Relaxed structures from a DFT study of SiH2N(CH3)2 adsorbed on Sc/Si-terminated ScSi(010) (axes c < a < b)

They can include metastable forms and reference structures, such as a clean host or a free molecule. Learned potentials proposed many of the starting structures, and made any amorphous part.

A slab (C2H8NSc32Si33), relaxed in rev-vdW-DF2 with the first 32 atoms held:
76
Lattice="10.8048 0 0 -0.896 10.7675 0 0 0 25" pbc="T T F"
Sc 0.619 0.673 6
Sc 6.022 0.673 6
Sc 3.096 3.365 6
Sc 8.499 3.365 6
Sc 0.171 6.057 6
Sc 5.574 6.057 6
Sc 2.648 8.749 6
Sc 8.051 8.749 6
Si 3.321 0.673 6.562
Si 8.723 0.673 6.562
Si 0.395 3.365 6.562
Si 5.798 3.365 6.562
Si 2.873 6.057 6.562
Si 8.275 6.057 6.562
Si -0.053 8.749 6.562
Si 5.35 8.749 6.562
Si 4.559 2.019 8.182
Si 9.961 2.019 8.182
Si 1.634 4.711 8.182
Si 7.036 4.711 8.182
Si 4.111 7.403 8.182
Si 9.514 7.403 8.182
Si 1.186 10.095 8.182
Si 6.588 10.095 8.182
Sc 1.858 2.019 8.744
Sc 7.26 2.019 8.744
Sc 4.335 4.711 8.744
Sc 9.738 4.711 8.744
Sc 1.41 7.403 8.744
Sc 6.812 7.403 8.744
Sc 3.887 10.095 8.744
Sc 9.289 10.095 8.744
Sc 4.56 2.049 10.941
Sc 9.973 2.009 10.939
Sc 1.637 4.685 10.949
Sc 7.029 4.715 10.942
Sc 4.114 7.396 10.933
Sc 9.493 7.39 10.937
Sc 1.179 10.105 10.924
Sc 6.608 10.097 10.933
Si 1.872 2.011 11.529
Si 7.261 2.019 11.487
Si 4.322 4.716 11.529
Si 9.738 4.7 11.492
Si 1.381 7.359 11.467
Si 6.803 7.402 11.507
Si 3.916 10.142 11.46
Si 9.296 10.086 11.507
Si 2.648 8.758 12.899
Si 6.031 0.687 13.133
Si 0.166 6.032 13.147
Si 0.625 0.661 13.154
Si 3.097 3.356 13.204
Si 8.499 3.36 13.156
Si 5.566 6.057 13.164
Si 8.046 8.744 13.163
Sc 8.722 0.672 13.575
Sc 0.387 3.355 13.589
Sc 5.805 3.363 13.584
Sc 8.274 6.052 13.579
Sc -0.02 8.713 13.616
Sc 5.303 8.757 13.633
Sc 2.855 6.125 13.686
Sc 3.337 0.584 13.753
Si 2.681 8.699 15.301
H 0.988 8.87 15.3
H 4.36 9.013 15.332
N 2.582 10.529 15.929
H 5.575 0.048 16.133
H 0.47 10.565 16.227
C 2.287 0.094 16.742
C 4.652 0.234 16.692
H 2.254 1.183 16.921
H 4.56 1.32 16.87
H 1.426 10.353 17.725
H 3.824 10.496 17.675

A slab (C2H8NSc32Si33), relaxed in rev-vdW-DF2 with the first 32 atoms held:
76
Lattice="10.8048 0 0 -0.896 10.7675 0 0 0 25" pbc="T T F"
Sc 0.619 0.673 6
Sc 6.022 0.673 6
Sc 3.096 3.365 6
Sc 8.499 3.365 6
Sc 0.171 6.057 6
Sc 5.574 6.057 6
Sc 2.648 8.749 6
Sc 8.051 8.749 6
Si 3.321 0.673 6.562
Si 8.723 0.673 6.562
Si 0.395 3.365 6.562
Si 5.798 3.365 6.562
Si 2.873 6.057 6.562
Si 8.275 6.057 6.562
Si -0.053 8.749 6.562
Si 5.35 8.749 6.562
Si 4.559 2.019 8.182
Si 9.961 2.019 8.182
Si 1.634 4.711 8.182
Si 7.036 4.711 8.182
Si 4.111 7.403 8.182
Si 9.514 7.403 8.182
Si 1.186 10.095 8.182
Si 6.588 10.095 8.182
Sc 1.858 2.019 8.744
Sc 7.26 2.019 8.744
Sc 4.335 4.711 8.744
Sc 9.738 4.711 8.744
Sc 1.41 7.403 8.744
Sc 6.812 7.403 8.744
Sc 3.887 10.095 8.744
Sc 9.289 10.095 8.744
Sc 4.561 2.02 10.946
Sc 9.962 2.02 10.939
Sc 1.628 4.715 10.929
Sc 7.032 4.706 10.945
Sc 4.113 7.401 10.934
Sc 9.516 7.405 10.937
Sc 1.189 10.097 10.945
Sc 6.595 10.09 10.931
Si 1.861 2.022 11.501
Si 7.259 2.019 11.506
Si 4.333 4.708 11.5
Si 9.729 4.707 11.5
Si 1.412 7.407 11.495
Si 6.811 7.393 11.496
Si 3.893 10.095 11.499
Si 9.295 10.097 11.496
Si 6.04 0.652 13.118
Si 3.082 3.387 13.115
Si 0.624 0.678 13.156
Si 8.487 3.363 13.161
Si 5.571 6.042 13.156
Si 0.167 6.061 13.156
Si 2.653 8.75 13.154
Si 8.056 8.745 13.156
Sc 8.73 0.666 13.571
Sc 0.394 3.373 13.584
Sc 2.865 6.059 13.568
Sc 8.273 6.057 13.578
Sc 5.358 8.738 13.573
Sc -0.047 8.754 13.583
Sc 3.344 0.698 13.661
Sc 5.745 3.312 13.749
N 5.531 3.077 16.024
H 6.802 1.38 16.114
Si 4.006 1.96 16.082
H 4.51 4.908 16.346
H 7.622 2.944 16.416
C 6.698 2.367 16.592
H 2.985 2.953 16.609
H 6.266 4.974 16.649
C 5.361 4.348 16.754
H 4.355 1.197 17.357
H 6.571 2.211 17.68
H 5.18 4.166 17.831

A slab (C2H8NSc32Si33), relaxed in rev-vdW-DF2 with the first 32 atoms held:
76
Lattice="10.8048 0 0 -0.896 10.7675 0 0 0 25" pbc="T T F"
Sc 0.619 0.673 6
Sc 6.022 0.673 6
Sc 3.096 3.365 6
Sc 8.499 3.365 6
Sc 0.171 6.057 6
Sc 5.574 6.057 6
Sc 2.648 8.749 6
Sc 8.051 8.749 6
Si 3.321 0.673 6.562
Si 8.723 0.673 6.562
Si 0.395 3.365 6.562
Si 5.798 3.365 6.562
Si 2.873 6.057 6.562
Si 8.275 6.057 6.562
Si -0.053 8.749 6.562
Si 5.35 8.749 6.562
Si 4.559 2.019 8.182
Si 9.961 2.019 8.182
Si 1.634 4.711 8.182
Si 7.036 4.711 8.182
Si 4.111 7.403 8.182
Si 9.514 7.403 8.182
Si 1.186 10.095 8.182
Si 6.588 10.095 8.182
Sc 1.858 2.019 8.744
Sc 7.26 2.019 8.744
Sc 4.335 4.711 8.744
Sc 9.738 4.711 8.744
Sc 1.41 7.403 8.744
Sc 6.812 7.403 8.744
Sc 3.887 10.095 8.744
Sc 9.289 10.095 8.744
Sc 4.556 2.003 10.931
Sc 9.961 2.027 10.943
Sc 7.047 4.707 10.918
Sc 4.103 7.4 10.928
Sc 1.191 10.097 10.94
Sc 6.592 10.106 10.939
Sc 1.622 4.72 10.957
Sc 9.527 7.4 10.957
Si 4.318 4.693 11.448
Si 1.859 2.03 11.496
Si 7.263 2.025 11.494
Si 9.735 4.728 11.541
Si 1.414 7.395 11.537
Si 6.83 7.416 11.483
Si 3.887 10.09 11.503
Si 9.293 10.092 11.492
Si 5.566 6.037 12.957
Si 0.622 0.677 13.158
Si 6.024 0.683 13.152
Si 3.106 3.378 13.156
Si 8.505 3.366 13.159
Si 0.173 6.06 13.223
Si 8.061 8.746 13.158
Si 2.651 8.754 13.156
Sc 5.8 3.383 13.55
Sc 3.324 0.685 13.576
Sc 8.723 0.67 13.576
Sc 0.408 3.359 13.593
Sc 5.361 8.73 13.61
Sc -0.051 8.763 13.588
Sc 2.995 6.075 13.717
Sc 8.141 6.05 13.753
H 4.175 5.92 15.627
Si 5.363 6.968 15.714
H 5.757 4.105 15.816
N 6.918 5.886 15.828
H 7.497 3.873 16.271
C 6.625 4.543 16.352
H 8.099 7.561 16.37
H 8.874 5.972 16.674
C 7.918 6.528 16.71
H 5.227 7.166 17.23
H 6.297 4.586 17.41
H 7.583 6.564 17.764

A slab (C2H8NSc32Si33), relaxed in rev-vdW-DF2 with the first 32 atoms held:
76
Lattice="10.8048 0 0 -0.896 10.7675 0 0 0 25" pbc="T T F"
Sc 0.619 0.673 6
Sc 6.022 0.673 6
Sc 3.096 3.365 6
Sc 8.499 3.365 6
Sc 0.171 6.057 6
Sc 5.574 6.057 6
Sc 2.648 8.749 6
Sc 8.051 8.749 6
Si 3.321 0.673 6.562
Si 8.723 0.673 6.562
Si 0.395 3.365 6.562
Si 5.798 3.365 6.562
Si 2.873 6.057 6.562
Si 8.275 6.057 6.562
Si -0.053 8.749 6.562
Si 5.35 8.749 6.562
Si 4.559 2.019 8.182
Si 9.961 2.019 8.182
Si 1.634 4.711 8.182
Si 7.036 4.711 8.182
Si 4.111 7.403 8.182
Si 9.514 7.403 8.182
Si 1.186 10.095 8.182
Si 6.588 10.095 8.182
Sc 1.858 2.019 8.744
Sc 7.26 2.019 8.744
Sc 4.335 4.711 8.744
Sc 9.738 4.711 8.744
Sc 1.41 7.403 8.744
Sc 6.812 7.403 8.744
Sc 3.887 10.095 8.744
Sc 9.289 10.095 8.744
Sc 4.558 2.018 10.946
Sc 9.961 2.018 10.939
Sc 1.627 4.715 10.931
Sc 7.033 4.708 10.945
Sc 4.109 7.404 10.934
Sc 9.511 7.4 10.937
Sc 1.19 10.1 10.945
Sc 6.594 10.09 10.928
Si 1.859 2.019 11.506
Si 7.257 2.015 11.501
Si 4.329 4.71 11.5
Si 9.731 4.708 11.496
Si 1.411 7.413 11.496
Si 6.81 7.399 11.495
Si 3.89 10.097 11.5
Si 9.298 10.098 11.5
Si 6.037 0.65 13.116
Si 3.078 3.385 13.12
Si 0.632 0.675 13.162
Si 8.493 3.359 13.156
Si 0.166 6.06 13.156
Si 5.57 6.056 13.154
Si 8.056 8.744 13.156
Si 2.651 8.763 13.156
Sc 8.725 0.665 13.584
Sc 0.388 3.371 13.571
Sc 2.864 6.067 13.573
Sc 8.269 6.051 13.583
Sc -0.05 8.748 13.578
Sc 5.357 8.746 13.568
Sc 3.375 0.725 13.749
Sc 5.774 3.34 13.66
N 3.603 0.942 16.024
Si 5.108 2.086 16.082
H 2.296 2.61 16.135
H 3.775 9.903 16.33
H 1.512 1.027 16.432
H 6.143 1.113 16.62
C 2.425 1.622 16.605
H 2.021 9.787 16.629
C 2.908 10.436 16.742
H 4.742 2.853 17.348
H 2.556 1.775 17.693
H 3.083 10.611 17.822

A slab (C2H8NSc32Si33), relaxed in rev-vdW-DF2 with the first 32 atoms held:
76
Lattice="10.8048 0 0 -0.896 10.7675 0 0 0 25" pbc="T T F"
Sc 0.619 0.673 6
Sc 6.022 0.673 6
Sc 3.096 3.365 6
Sc 8.499 3.365 6
Sc 0.171 6.057 6
Sc 5.574 6.057 6
Sc 2.648 8.749 6
Sc 8.051 8.749 6
Si 3.321 0.673 6.562
Si 8.723 0.673 6.562
Si 0.395 3.365 6.562
Si 5.798 3.365 6.562
Si 2.873 6.057 6.562
Si 8.275 6.057 6.562
Si -0.053 8.749 6.562
Si 5.35 8.749 6.562
Si 4.559 2.019 8.182
Si 9.961 2.019 8.182
Si 1.634 4.711 8.182
Si 7.036 4.711 8.182
Si 4.111 7.403 8.182
Si 9.514 7.403 8.182
Si 1.186 10.095 8.182
Si 6.588 10.095 8.182
Sc 1.858 2.019 8.744
Sc 7.26 2.019 8.744
Sc 4.335 4.711 8.744
Sc 9.738 4.711 8.744
Sc 1.41 7.403 8.744
Sc 6.812 7.403 8.744
Sc 3.887 10.095 8.744
Sc 9.289 10.095 8.744
Sc 4.589 2.023 10.941
Sc 9.955 2.021 10.933
Sc 1.634 4.73 10.933
Sc 7.041 4.704 10.942
Sc 4.101 7.413 10.939
Sc 9.503 7.381 10.937
Sc 1.197 10.089 10.924
Sc 6.562 10.096 10.949
Si 7.267 2.007 11.529
Si 1.903 2.051 11.46
Si 4.335 4.711 11.488
Si 9.738 4.701 11.507
Si 1.401 7.409 11.506
Si 6.802 7.402 11.492
Si 3.878 10.108 11.529
Si 9.249 10.062 11.467
Si 0.629 0.673 12.899
Si 3.11 3.375 13.134
Si 8.027 8.741 13.147
Si 6.013 0.673 13.203
Si 8.501 3.357 13.163
Si 0.167 6.052 13.163
Si 5.569 6.057 13.156
Si 2.636 8.754 13.153
Sc 0.406 3.32 13.633
Sc 5.797 3.373 13.584
Sc 2.872 6.057 13.575
Sc 8.27 6.055 13.579
Sc 5.34 8.74 13.589
Sc -0.089 8.778 13.616
Sc 8.793 0.662 13.686
Sc 3.232 0.681 13.753
Si 0.564 0.701 15.3
H 0.737 2.4 15.332
H -0.019 9.796 15.299
N 2.395 0.753 15.929
H 2.501 2.868 16.14
H 1.711 9.419 16.222
C 2.766 1.961 16.694
C 1.93 10.361 16.739
H 3.856 1.963 16.875
H 3.018 10.418 16.915
H 2.258 1.981 17.678
H 1.423 10.352 17.723
